Relaxed structures from a DFT study of Sb on Ga's site in free-standing monolayer GaTe

They can include metastable forms and reference structures, such as a clean host or a free molecule. Learned potentials proposed many of the starting structures, and made any amorphous part.

A slab (Ga71SbTe72, charge -1, net moment 1 μB), relaxed in HSE06:
144
Lattice="24.5458 0 0 -12.2729 21.2573 0 0 0 21" pbc="T T F"
Te -10.06 19.998 7.495
Te 0.019 2.472 7.631
Te 4.106 2.4 7.722
Te 8.211 2.374 7.747
Te -6.07 20.071 7.719
Te 12.3 2.367 7.795
Te 16.39 2.359 7.833
Te -2.049 5.881 7.821
Te 2.06 5.938 7.765
Te 6.155 5.934 7.751
Te 10.246 5.921 7.782
Te 14.333 5.907 7.811
Te 18.421 5.881 7.83
Te -4.09 9.433 7.805
Te -0.002 9.45 7.789
Te 16.364 9.449 7.816
Te 4.1 9.473 7.774
Te 8.195 9.476 7.795
Te 12.278 9.464 7.808
Te -6.138 12.981 7.795
Te -2.042 12.985 7.792
Te 2.055 13.002 7.806
Te 6.144 13.019 7.808
Te 10.233 13.022 7.827
Te 14.299 13.015 7.819
Te -8.186 16.515 7.778
Te -4.074 16.522 7.766
Te 0.02 16.534 7.8
Te -2.008 20.076 7.765
Te 2.077 20.073 7.808
Te 10.237 20.101 7.826
Te 4.12 16.553 7.851
Te 12.201 16.598 7.938
Te 20.47 2.289 7.961
Te 8.226 16.591 7.966
Te 6.212 20.095 7.982
Ga 0.248 0.051 8.725
Ga -8.158 21.253 8.889
Ga 8.215 0.008 8.997
Ga 12.297 -0.002 9.039
Ga 2.041 3.559 8.997
Ga 6.156 3.56 8.984
Ga 10.243 3.552 9.023
Ga 0.004 7.082 9.04
Ga 4.105 7.107 9.016
Ga 8.192 7.102 9.024
Ga 12.285 7.097 9.049
Ga -2.044 10.623 9.047
Ga 2.048 10.63 9.038
Ga 6.138 10.65 9.041
Ga -4.09 14.169 9.034
Ga 0.001 14.171 9.047
Ga -6.13 17.714 8.992
Ga -2.037 17.716 9.024
Ga -10.217 17.783 9.01
Ga 16.368 0.007 9.11
Ga -1.993 3.514 9.096
Ga 14.341 3.542 9.064
Ga 18.42 3.532 9.124
Ga -4.083 7.074 9.074
Ga 16.379 7.082 9.067
Ga -6.128 10.624 9.056
Ga 14.319 10.647 9.062
Ga 10.235 10.656 9.061
Ga -8.179 14.172 9.051
Ga 4.099 14.182 9.076
Ga 8.184 14.181 9.104
Ga 12.266 14.2 9.107
Ga 2.057 17.719 9.075
Ga 6.141 17.714 9.18
Ga 10.239 17.861 9.296
Ga 8.294 21.214 9.306
Sb 12.033 20.711 11.212
Ga 4.094 0.026 11.345
Ga 8.18 0.011 11.448
Ga 6.143 3.559 11.434
Ga -6.138 17.717 11.444
Ga 1.971 3.503 11.456
Ga 10.229 3.549 11.476
Ga 14.33 3.543 11.518
Ga -4.078 7.071 11.525
Ga 0.004 7.07 11.493
Ga 4.082 7.082 11.466
Ga 8.184 7.094 11.476
Ga 12.279 7.094 11.5
Ga 16.377 7.083 11.521
Ga -6.129 10.628 11.508
Ga -2.047 10.621 11.5
Ga 2.04 10.619 11.491
Ga 6.117 10.619 11.493
Ga 10.231 10.65 11.514
Ga 14.318 10.646 11.515
Ga 8.14 14.145 11.549
Ga -8.184 14.173 11.503
Ga -4.097 14.173 11.487
Ga -0.011 14.167 11.499
Ga 4.08 14.165 11.531
Ga -2.055 17.718 11.477
Ga 2.03 17.712 11.529
Ga -10.216 17.761 11.47
Ga -0.022 21.254 11.491
Ga -1.961 3.489 11.556
Ga 18.423 3.522 11.573
Ga 12.259 14.209 11.557
Ga 6.117 17.7 11.631
Ga 4.031 21.246 11.554
Ga 10.158 17.878 11.781
Ga 8.24 21.136 11.798
Te 4.096 2.359 12.634
Te 8.173 2.369 12.705
Te 12.26 2.364 12.738
Te 2.061 5.881 12.703
Te 6.138 5.904 12.71
Te 10.224 5.908 12.732
Te 0 9.438 12.742
Te 4.081 9.427 12.736
Te 8.177 9.447 12.737
Te -2.058 12.988 12.744
Te -8.165 16.546 12.716
Te -4.104 16.545 12.72
Te -0.032 16.528 12.749
Te -10.174 20.134 12.678
Te -6.164 20.098 12.655
Te -2.078 20.081 12.726
Te 0.043 2.341 12.79
Te 16.343 2.364 12.802
Te 20.485 2.377 12.81
Te -2.03 5.895 12.754
Te 14.315 5.912 12.759
Te 18.413 5.912 12.788
Te -4.088 9.447 12.759
Te 12.274 9.451 12.757
Te 16.365 9.455 12.758
Te 6.099 12.941 12.783
Te -6.134 12.994 12.75
Te 2.023 12.974 12.752
Te 10.221 12.99 12.792
Te 14.323 13.003 12.774
Te 8.121 16.431 12.849
Te 4.035 16.507 12.813
Te 12.313 16.586 12.775
Te 1.973 20.072 12.785
Te 6.006 20.078 12.848
Te 9.711 19.805 13.505

A slab (Ga71SbTe72, charge -2), relaxed in HSE06:
144
Lattice="24.5458 0 0 -12.2729 21.2573 0 0 0 21" pbc="T T F"
Te -10.045 19.975 7.46
Te 0.02 2.369 7.743
Te 8.198 2.372 7.742
Te 6.145 5.918 7.746
Te -8.164 16.493 7.722
Te -4.067 16.513 7.735
Te -6.084 20.075 7.703
Te -2.016 20.075 7.75
Te 10.157 20.066 7.685
Te 4.064 2.412 7.785
Te 12.305 2.361 7.787
Te 16.41 2.353 7.839
Te 2.035 5.873 7.85
Te 10.245 5.912 7.766
Te 14.34 5.895 7.803
Te 18.432 5.858 7.846
Te -4.08 9.4 7.803
Te -0.009 9.411 7.808
Te 4.076 9.444 7.754
Te 16.369 9.429 7.801
Te 8.185 9.462 7.77
Te 12.276 9.451 7.778
Te -6.131 12.957 7.766
Te -2.044 12.963 7.78
Te 2.045 12.982 7.797
Te 6.119 12.994 7.772
Te 10.209 13.01 7.78
Te 14.301 12.999 7.775
Te 0.018 16.524 7.777
Te 4.111 16.54 7.831
Te 12.216 16.587 7.826
Te 2.074 20.065 7.792
Te -2.033 5.807 7.924
Te 8.173 16.538 7.91
Te 20.509 2.287 8.048
Te 6.206 20.082 7.991
Ga -12.113 21.103 8.689
Ga -8.177 21.244 8.892
Ga 8.204 0.003 8.983
Ga 10.242 3.545 9.008
Ga 6.147 3.556 8.999
Ga 4.098 7.09 9.023
Ga 8.186 7.096 9.006
Ga 12.286 7.09 9.028
Ga -6.121 10.604 9.036
Ga -2.046 10.604 9.048
Ga 2.04 10.612 9.035
Ga 6.118 10.633 9.013
Ga 14.317 10.64 9.029
Ga 10.229 10.656 9.024
Ga -4.092 14.158 9.007
Ga -0.004 14.162 9.029
Ga 12.25 14.212 9.026
Ga 16.368 14.159 9.006
Ga -10.212 17.744 8.951
Ga -6.128 17.705 8.953
Ga -2.035 17.709 8.999
Ga 0.024 21.245 9.023
Ga 1.991 3.502 9.137
Ga 14.353 3.531 9.058
Ga 0 7.062 9.107
Ga 16.387 7.067 9.064
Ga 20.466 7.05 9.103
Ga 8.155 14.147 9.104
Ga 4.094 14.169 9.061
Ga 2.057 17.707 9.058
Ga 4.093 21.252 9.108
Ga 18.433 3.517 9.162
Ga 6.13 17.692 9.197
Ga 10.178 17.804 9.189
Ga -1.942 3.441 9.252
Ga 8.315 21.167 9.315
Sb 11.983 20.83 11.23
Ga 4.066 0.031 11.346
Ga 8.163 0.01 11.434
Ga 6.136 3.562 11.448
Ga -10.17 17.746 11.414
Ga -6.123 17.714 11.405
Ga 10.231 3.545 11.461
Ga 14.342 3.534 11.512
Ga 4.089 7.111 11.468
Ga 8.183 7.098 11.458
Ga 12.28 7.096 11.479
Ga 16.378 7.079 11.518
Ga -6.135 10.63 11.488
Ga -2.053 10.619 11.502
Ga 2.037 10.618 11.49
Ga 6.105 10.632 11.465
Ga 10.226 10.672 11.477
Ga 14.308 10.658 11.482
Ga -4.105 14.172 11.461
Ga -0.017 14.165 11.481
Ga 4.085 14.164 11.519
Ga 12.224 14.246 11.475
Ga 16.354 14.177 11.458
Ga -2.048 17.712 11.451
Ga 2.043 17.695 11.512
Ga 10.741 18.421 11.519
Ga -0.023 21.244 11.475
Ga 4.033 21.229 11.55
Ga 1.92 3.515 11.614
Ga 18.444 3.512 11.61
Ga -4.083 7.085 11.551
Ga 0.002 7.07 11.559
Ga 8.1 14.21 11.553
Ga 6.192 17.641 11.649
Ga -1.878 3.459 11.729
Ga 8.265 21.1 11.822
Te -10.231 20.12 12.616
Te -6.18 20.084 12.632
Te 4.114 2.347 12.665
Te 8.181 2.365 12.695
Te 12.261 2.357 12.719
Te 2.107 5.943 12.747
Te 6.147 5.917 12.707
Te 10.227 5.909 12.709
Te 14.309 5.91 12.744
Te 4.091 9.448 12.733
Te 8.177 9.458 12.699
Te 12.266 9.459 12.721
Te 16.353 9.466 12.733
Te -6.15 13 12.716
Te -2.07 12.996 12.725
Te 2.015 12.978 12.732
Te 10.215 13.011 12.734
Te 14.294 13.03 12.709
Te -8.133 16.544 12.678
Te -4.097 16.544 12.689
Te -0.034 16.527 12.726
Te 12.352 16.618 12.698
Te -2.089 20.075 12.701
Te 16.34 2.35 12.806
Te 20.485 2.344 12.848
Te -2.061 5.936 12.805
Te 18.402 5.918 12.805
Te -4.107 9.471 12.765
Te -0.005 9.462 12.761
Te 6.087 12.925 12.766
Te 4.036 16.501 12.793
Te 8.193 16.453 12.798
Te 1.962 20.057 12.768
Te 5.999 20.052 12.822
Te 0.086 2.659 13.223
Te 9.623 19.703 13.54

A slab (Ga71SbTe72, charge +2), relaxed in rev-vdW-DF2:
144
Lattice="24.6431 0 0 -12.3216 21.3416 0 0 0 21" pbc="T T F"
Te 4.14 2.39 7.958
Te 8.229 2.374 8.007
Te 12.321 2.372 8.01
Te 16.414 2.374 8.006
Te 20.503 2.39 7.958
Te 0 2.492 7.975
Te 6.171 5.94 8.007
Te 10.272 5.93 8.009
Te 14.371 5.93 8.009
Te 18.472 5.94 8.006
Te -2.062 5.958 7.988
Te 2.062 5.958 7.988
Te -4.11 9.493 8.01
Te 0 9.495 8.006
Te 4.11 9.493 8.01
Te 8.215 9.485 8.01
Te 12.322 9.481 8.009
Te 16.428 9.485 8.01
Te -6.156 13.036 8.01
Te -2.052 13.043 8.01
Te 2.052 13.043 8.009
Te 6.156 13.036 8.01
Te 10.263 13.028 8.006
Te 14.38 13.028 8.007
Te -8.192 16.577 7.988
Te -4.099 16.594 8.006
Te 0 16.597 8.01
Te 4.099 16.594 8.006
Te 8.192 16.577 7.988
Te 12.322 16.561 7.958
Te -10.164 20.096 7.975
Te -6.131 20.148 7.989
Te 6.131 20.148 7.988
Te 10.164 20.096 7.974
Te -2.046 20.154 8.01
Te 2.046 20.155 8.01
Ga 0 0 8.745
Ga 4.19 0.046 9.248
Ga 20.453 0.046 9.248
Ga 2.135 3.606 9.248
Ga 22.508 3.606 9.248
Ga 10.266 17.69 9.248
Ga 14.377 17.69 9.248
Ga 8.24 0.008 9.289
Ga 12.322 0.007 9.297
Ga 16.403 0.008 9.288
Ga 6.196 3.577 9.281
Ga 10.281 3.567 9.296
Ga 14.362 3.567 9.295
Ga 18.447 3.577 9.281
Ga 0 7.134 9.28
Ga 4.127 7.132 9.289
Ga 8.23 7.12 9.296
Ga 12.322 7.114 9.297
Ga 16.413 7.12 9.295
Ga 20.516 7.132 9.289
Ga -2.056 10.677 9.294
Ga 2.056 10.677 9.294
Ga 6.167 10.667 9.297
Ga 10.27 10.654 9.295
Ga 14.373 10.654 9.296
Ga 18.476 10.667 9.297
Ga -4.103 14.222 9.294
Ga 0 14.228 9.295
Ga 4.103 14.222 9.294
Ga 8.208 14.201 9.289
Ga 12.322 14.187 9.281
Ga 16.435 14.202 9.289
Ga -6.144 17.775 9.28
Ga -2.047 17.784 9.294
Ga 2.047 17.784 9.294
Ga 6.143 17.775 9.28
Sb 0 0 11.597
Ga 8.241 0.012 11.749
Ga 16.403 0.012 11.749
Ga 4.215 0.056 11.702
Ga 20.429 0.056 11.702
Ga 2.156 3.622 11.702
Ga 6.198 3.578 11.742
Ga 18.445 3.578 11.742
Ga 22.487 3.622 11.701
Ga 0 7.133 11.736
Ga 4.131 7.131 11.749
Ga 20.513 7.131 11.749
Ga 8.212 14.199 11.749
Ga 12.322 14.184 11.742
Ga 16.431 14.199 11.749
Ga 10.263 17.663 11.701
Ga 14.38 17.663 11.702
Ga -6.144 17.775 11.737
Ga 6.144 17.775 11.736
Ga 12.322 0.007 11.756
Ga 10.281 3.567 11.754
Ga 14.362 3.567 11.754
Ga 8.23 7.12 11.754
Ga 12.322 7.114 11.756
Ga 16.413 7.12 11.754
Ga -2.056 10.676 11.752
Ga 2.056 10.676 11.752
Ga 6.167 10.667 11.756
Ga 10.27 10.654 11.754
Ga 14.373 10.654 11.754
Ga 18.476 10.667 11.756
Ga -4.104 14.223 11.752
Ga 0 14.228 11.753
Ga 4.104 14.223 11.752
Ga -2.048 17.784 11.752
Ga 2.048 17.784 11.752
Te 4.123 2.38 13.032
Te 8.221 2.375 13.034
Te 12.322 2.373 13.042
Te 16.422 2.375 13.034
Te 20.52 2.38 13.031
Te 0 2.454 12.969
Te -2.05 5.934 13.029
Te 2.05 5.935 13.029
Te 6.167 5.932 13.034
Te 10.271 5.93 13.042
Te 14.373 5.93 13.042
Te 18.476 5.932 13.034
Te -4.106 9.487 13.038
Te 0 9.484 13.033
Te 4.106 9.487 13.038
Te 8.215 9.484 13.042
Te 12.321 9.482 13.042
Te 16.428 9.484 13.042
Te -6.159 13.042 13.039
Te -2.053 13.042 13.038
Te 2.053 13.042 13.038
Te 6.159 13.042 13.038
Te 10.268 13.034 13.034
Te 14.375 13.034 13.034
Te -8.207 16.599 13.029
Te -4.108 16.599 13.033
Te 0 16.598 13.038
Te 4.108 16.599 13.033
Te 8.207 16.599 13.029
Te 12.321 16.581 13.031
Te -10.196 20.114 12.969
Te -6.157 20.149 13.029
Te 6.157 20.149 13.029
Te 10.197 20.114 12.969
Te -2.053 20.154 13.039
Te 2.053 20.154 13.038

A slab (Ga71SbTe72, charge +1, net moment 1 μB), relaxed in rev-vdW-DF2:
144
Lattice="24.6431 0 0 -12.3216 21.3416 0 0 0 21" pbc="T T F"
Te 4.129 2.383 7.879
Te 8.231 2.376 7.899
Te 12.33 2.373 7.915
Te 16.429 2.372 7.926
Te 20.524 2.361 7.943
Te 0.001 2.454 7.862
Te -2.062 5.939 7.913
Te 6.173 5.94 7.899
Te 10.277 5.933 7.91
Te 14.378 5.929 7.92
Te 18.479 5.926 7.926
Te 2.063 5.956 7.891
Te -4.111 9.487 7.918
Te -0.002 9.492 7.91
Te 4.112 9.497 7.905
Te 8.22 9.492 7.915
Te 12.324 9.487 7.92
Te 16.428 9.484 7.924
Te -6.161 13.038 7.918
Te -2.054 13.042 7.915
Te 2.055 13.045 7.917
Te 6.16 13.046 7.917
Te 10.269 13.042 7.926
Te 14.372 13.04 7.926
Te -8.209 16.586 7.913
Te -4.102 16.594 7.911
Te 0.003 16.598 7.917
Te 4.109 16.6 7.93
Te 8.212 16.6 7.949
Te 12.307 16.594 7.943
Te -10.195 20.115 7.862
Te -6.132 20.15 7.891
Te 10.233 20.136 7.933
Te -2.04 20.154 7.905
Te 2.057 20.154 7.917
Te 6.161 20.153 7.949
Ga 0.049 0.028 8.96
Ga 4.153 0.014 9.143
Ga 2.089 3.589 9.142
Ga 8.237 0.007 9.179
Ga 12.326 0.003 9.194
Ga 16.414 0.005 9.21
Ga 20.517 0.002 9.232
Ga 6.187 3.572 9.173
Ga 10.28 3.565 9.189
Ga 14.374 3.562 9.203
Ga 18.465 3.565 9.215
Ga 22.57 3.578 9.181
Ga 0.002 7.125 9.182
Ga 4.124 7.13 9.179
Ga 8.228 7.12 9.189
Ga 12.325 7.116 9.2
Ga 16.424 7.115 9.205
Ga 20.524 7.123 9.201
Ga -2.056 10.673 9.196
Ga 2.057 10.674 9.191
Ga 6.166 10.673 9.194
Ga 10.272 10.667 9.203
Ga 14.374 10.665 9.206
Ga 18.48 10.669 9.203
Ga -4.106 14.224 9.196
Ga -0.001 14.227 9.197
Ga 4.107 14.224 9.203
Ga 8.211 14.212 9.21
Ga 12.321 14.208 9.215
Ga 16.431 14.212 9.201
Ga -6.15 17.78 9.182
Ga -2.049 17.786 9.191
Ga 2.05 17.786 9.203
Ga 6.15 17.778 9.223
Ga 10.26 17.767 9.232
Ga 14.384 17.757 9.182
Ga 4.192 0.038 11.597
Ga 8.24 0.009 11.638
Ga 2.129 3.611 11.597
Ga 6.194 3.576 11.631
Ga 10.279 3.565 11.647
Ga 22.538 3.6 11.638
Ga 0.002 7.126 11.638
Ga 4.128 7.131 11.637
Ga 8.227 7.119 11.646
Ga 2.055 10.671 11.648
Ga 14.387 17.718 11.638
Ga -6.149 17.78 11.639
Ga -2.053 17.786 11.649
Ga 12.315 0.003 11.651
Ga 16.384 0.004 11.667
Ga 14.371 3.563 11.661
Ga 18.462 3.565 11.673
Ga 12.324 7.115 11.657
Ga 16.422 7.116 11.663
Ga 20.518 7.127 11.659
Ga -2.057 10.672 11.653
Ga 6.161 10.663 11.651
Ga 10.272 10.664 11.66
Ga 14.374 10.664 11.663
Ga 18.479 10.669 11.66
Ga -4.107 14.223 11.653
Ga -0.004 14.225 11.654
Ga 4.101 14.218 11.661
Ga 8.196 14.187 11.667
Ga 12.319 14.205 11.673
Ga 16.432 14.205 11.66
Ga 10.224 17.714 11.692
Ga 2.042 17.784 11.661
Ga 6.137 17.771 11.679
Ga 8.131 21.338 11.692
Sb 12.247 21.298 11.749
Te 4.126 2.382 12.906
Te 8.222 2.376 12.922
Te 12.319 2.372 12.934
Te -2.052 5.943 12.933
Te 2.065 5.94 12.915
Te 6.169 5.932 12.922
Te 10.27 5.929 12.933
Te 14.373 5.93 12.943
Te 18.479 5.933 12.949
Te -4.107 9.49 12.941
Te 0.001 9.483 12.928
Te 4.107 9.483 12.931
Te 8.214 9.483 12.934
Te 12.322 9.482 12.943
Te 16.429 9.485 12.943
Te -6.156 13.039 12.942
Te -2.056 13.04 12.935
Te 2.046 13.035 12.936
Te 6.144 13.02 12.947
Te 14.377 13.036 12.949
Te -8.2 16.592 12.933
Te -4.109 16.6 12.929
Te -0.01 16.595 12.936
Te 4.087 16.587 12.949
Te -6.145 20.159 12.916
Te -2.055 20.156 12.932
Te 2.026 20.152 12.947
Te 16.418 2.373 12.951
Te 20.536 2.375 12.951
Te 0.032 2.543 12.971
Te 10.264 13.032 12.951
Te 8.178 16.551 12.963
Te 12.325 16.596 12.951
Te -10.103 20.097 12.972
Te 6.102 20.148 12.963
Te 9.992 19.997 13.138

A slab (Ga71SbTe72), relaxed in rev-vdW-DF2:
144
Lattice="24.6431 0 0 -12.3216 21.3416 0 0 0 21" pbc="T T F"
Te 0.002 2.499 7.554
Te -10.157 20.094 7.557
Te 4.138 2.388 7.652
Te 8.248 2.378 7.701
Te -2.072 5.931 7.743
Te 10.289 5.941 7.739
Te 2.073 5.985 7.681
Te 6.184 5.953 7.701
Te -0.004 9.502 7.734
Te 4.123 9.519 7.729
Te -8.222 16.583 7.745
Te -4.095 16.587 7.735
Te -6.102 20.144 7.683
Te -2.017 20.152 7.73
Te 12.349 2.372 7.756
Te 16.449 2.364 7.794
Te 14.388 5.927 7.773
Te 18.486 5.904 7.788
Te -4.116 9.481 7.766
Te 8.229 9.509 7.756
Te 12.327 9.497 7.773
Te 16.426 9.484 7.781
Te -6.169 13.037 7.767
Te -2.054 13.042 7.754
Te 2.065 13.059 7.766
Te 6.173 13.076 7.776
Te 10.272 13.063 7.795
Te 14.356 13.058 7.789
Te 0.02 16.6 7.766
Te 4.139 16.617 7.821
Te 2.088 20.15 7.775
Te 20.53 2.29 7.893
Te 12.249 16.636 7.895
Te 8.26 16.66 7.935
Te 6.236 20.165 7.935
Te 10.329 20.191 7.892
Ga 0.243 0.142 8.843
Ga 2.062 3.587 8.882
Ga -8.184 21.334 8.884
Ga 8.247 0.006 8.982
Ga -2.025 3.552 8.999
Ga 6.186 3.572 8.955
Ga 10.286 3.564 9.008
Ga 0.002 7.121 8.986
Ga 4.128 7.138 8.981
Ga 8.23 7.126 9.008
Ga 12.333 7.121 9.039
Ga 20.532 7.112 9.048
Ga -2.057 10.671 9.03
Ga 2.058 10.676 9.017
Ga 6.17 10.693 9.029
Ga -4.108 14.225 9.03
Ga 0 14.227 9.038
Ga 16.425 14.225 9.05
Ga -10.258 17.813 9.002
Ga -6.153 17.783 8.988
Ga -2.046 17.786 9.018
Ga 0.024 21.339 9.029
Ga 16.434 0.006 9.101
Ga 18.481 3.549 9.103
Ga 14.392 3.556 9.054
Ga 16.435 7.109 9.057
Ga -6.162 10.67 9.05
Ga 10.275 10.686 9.054
Ga 14.374 10.679 9.058
Ga 4.115 14.234 9.069
Ga 8.222 14.23 9.101
Ga 12.314 14.231 9.104
Ga 2.063 17.788 9.069
Ga 6.159 17.784 9.175
Ga 10.276 17.88 9.283
Ga 8.3 21.301 9.281
Ga 4.141 0.028 11.342
Ga 2.094 3.569 11.34
Ga 8.22 0.009 11.439
Ga 6.186 3.572 11.411
Ga 0.001 7.112 11.442
Ga 4.117 7.113 11.438
Ga -6.161 17.786 11.444
Ga 10.275 3.563 11.465
Ga 14.381 3.557 11.511
Ga 22.57 3.558 11.461
Ga 8.223 7.117 11.465
Ga 12.327 7.117 11.496
Ga 16.433 7.109 11.515
Ga 20.527 7.105 11.506
Ga -2.059 10.664 11.486
Ga 2.049 10.66 11.474
Ga 6.147 10.654 11.486
Ga 10.271 10.676 11.512
Ga 14.373 10.677 11.516
Ga 18.48 10.669 11.507
Ga -4.115 14.225 11.487
Ga -0.013 14.22 11.494
Ga 4.093 14.213 11.527
Ga 16.418 14.224 11.508
Ga -2.064 17.786 11.475
Ga 2.034 17.78 11.527
Ga 14.369 17.767 11.464
Sb 12.11 21.214 11.504
Ga -0.021 21.338 11.486
Ga 18.476 3.54 11.558
Ga 8.174 14.181 11.553
Ga 12.304 14.232 11.559
Ga 6.127 17.765 11.629
Ga 4.046 21.331 11.553
Ga 10.171 17.854 11.768
Ga 8.224 21.223 11.767
Te 4.115 2.376 12.649
Te 0.062 2.438 12.728
Te 8.208 2.377 12.72
Te -2.03 5.919 12.749
Te 2.059 5.898 12.688
Te 6.162 5.92 12.72
Te 0 9.465 12.747
Te 4.094 9.456 12.749
Te -4.124 16.608 12.748
Te -10.173 20.175 12.732
Te -6.182 20.176 12.69
Te -2.084 20.159 12.75
Te 12.308 2.371 12.762
Te 16.407 2.372 12.826
Te 20.564 2.384 12.821
Te 10.264 5.926 12.754
Te 14.37 5.93 12.785
Te 18.483 5.93 12.807
Te -4.103 9.481 12.778
Te 8.207 9.473 12.762
Te 12.32 9.48 12.785
Te 16.429 9.485 12.787
Te -6.162 13.046 12.779
Te -2.067 13.034 12.768
Te 2.028 13.017 12.774
Te 6.119 12.984 12.81
Te 10.257 13.023 12.826
Te 14.377 13.042 12.808
Te -8.209 16.623 12.751
Te -0.034 16.589 12.774
Te 4.048 16.565 12.842
Te 12.347 16.618 12.823
Te 1.983 20.149 12.81
Te 8.145 16.49 12.887
Te 6.031 20.151 12.887
Te 9.787 19.88 13.446

A slab (Ga71SbTe72, charge -1, net moment 1 μB), relaxed in rev-vdW-DF2:
144
Lattice="24.6431 0 0 -12.3216 21.3416 0 0 0 21" pbc="T T F"
Te -10.113 20.072 7.494
Te 0.011 2.493 7.592
Te 4.117 2.399 7.717
Te 8.24 2.379 7.737
Te 6.177 5.954 7.741
Te -6.103 20.146 7.721
Te 12.346 2.373 7.79
Te 16.45 2.367 7.821
Te -2.062 5.911 7.804
Te 10.285 5.942 7.776
Te 14.387 5.929 7.804
Te 18.49 5.906 7.817
Te 2.07 5.965 7.753
Te -4.108 9.474 7.8
Te -0.002 9.49 7.784
Te 4.118 9.511 7.77
Te 8.227 9.513 7.795
Te 12.325 9.501 7.807
Te 16.427 9.487 7.814
Te -6.165 13.034 7.798
Te -2.052 13.037 7.792
Te 2.065 13.054 7.805
Te 6.171 13.071 7.811
Te 10.275 13.072 7.829
Te 14.356 13.065 7.821
Te -8.226 16.582 7.788
Te -4.093 16.586 7.768
Te 0.02 16.599 7.799
Te 2.084 20.15 7.803
Te -2.018 20.153 7.763
Te 10.285 20.181 7.82
Te 20.545 2.302 7.939
Te 4.136 16.617 7.85
Te 12.255 16.657 7.942
Te 8.255 16.652 7.957
Te 6.233 20.17 7.969
Ga 0.249 0.079 8.795
Ga -8.208 21.325 8.91
Ga 8.242 0.005 9.016
Ga 2.035 3.57 8.995
Ga 6.176 3.571 8.997
Ga 10.279 3.563 9.04
Ga 4.122 7.133 9.035
Ga 8.221 7.126 9.044
Ga -6.157 17.781 9.019
Ga -2.047 17.786 9.049
Ga -10.263 17.864 9.045
Ga 16.434 0.006 9.126
Ga -1.997 3.529 9.089
Ga 18.489 3.548 9.133
Ga 14.395 3.555 9.081
Ga -4.103 7.103 9.089
Ga 0.003 7.109 9.051
Ga 12.331 7.122 9.069
Ga 16.442 7.108 9.085
Ga -6.153 10.667 9.08
Ga -2.053 10.665 9.068
Ga 2.057 10.671 9.06
Ga 6.162 10.691 9.067
Ga 10.274 10.697 9.086
Ga 14.375 10.688 9.087
Ga -8.213 14.228 9.082
Ga -4.107 14.224 9.062
Ga 0.001 14.226 9.071
Ga 4.117 14.236 9.102
Ga 8.219 14.238 9.133
Ga 12.316 14.251 9.137
Ga 2.064 17.789 9.098
Ga 0.023 21.337 9.06
Ga 6.166 17.783 9.199
Ga 10.278 17.931 9.299
Ga 8.329 21.297 9.296
Sb 12.061 20.786 11.314
Ga 4.098 0.019 11.373
Ga 8.208 0.008 11.472
Ga 1.976 3.505 11.459
Ga 6.164 3.571 11.451
Ga 10.266 3.56 11.497
Ga 14.384 3.555 11.539
Ga -4.094 7.095 11.546
Ga 0.002 7.093 11.509
Ga 4.094 7.104 11.49
Ga 8.212 7.118 11.5
Ga 12.325 7.119 11.525
Ga 16.441 7.108 11.543
Ga -6.152 10.665 11.536
Ga -2.055 10.659 11.526
Ga 2.049 10.658 11.518
Ga 6.141 10.659 11.523
Ga 10.27 10.689 11.544
Ga 14.375 10.685 11.545
Ga -4.114 14.226 11.52
Ga -0.01 14.221 11.528
Ga 16.427 14.223 11.538
Ga -10.251 17.831 11.511
Ga -6.162 17.783 11.476
Ga -2.062 17.786 11.506
Ga -0.023 21.336 11.517
Ga -1.974 3.502 11.554
Ga 18.489 3.539 11.586
Ga 4.099 14.219 11.561
Ga 8.177 14.203 11.584
Ga 12.308 14.255 11.592
Ga 2.04 17.783 11.556
Ga 4.05 21.332 11.577
Ga 6.145 17.768 11.654
Ga 10.215 17.931 11.786
Ga 8.257 21.238 11.788
Te 4.106 2.368 12.676
Te 2.061 5.885 12.743
Te -6.195 20.176 12.707
Te 0.032 2.343 12.827
Te 8.201 2.377 12.751
Te 12.306 2.372 12.785
Te 16.408 2.374 12.85
Te 20.565 2.389 12.843
Te -2.035 5.905 12.795
Te 6.159 5.922 12.759
Te 10.261 5.927 12.781
Te 14.371 5.931 12.808
Te 18.484 5.931 12.835
Te -4.103 9.478 12.811
Te 0.001 9.467 12.79
Te 4.096 9.46 12.79
Te 8.208 9.48 12.79
Te 12.321 9.484 12.81
Te 16.43 9.487 12.809
Te -6.156 13.038 12.808
Te -2.064 13.035 12.798
Te 2.033 13.022 12.806
Te 6.125 12.992 12.84
Te 14.379 13.047 12.837
Te -8.193 16.605 12.779
Te -4.118 16.609 12.777
Te -0.029 16.593 12.802
Te 12.362 16.646 12.834
Te -10.197 20.199 12.78
Te -2.087 20.16 12.778
Te 1.984 20.152 12.837
Te 10.261 13.036 12.854
Te 8.163 16.508 12.904
Te 4.056 16.574 12.866
Te 6.043 20.159 12.893
Te 9.787 19.917 13.506
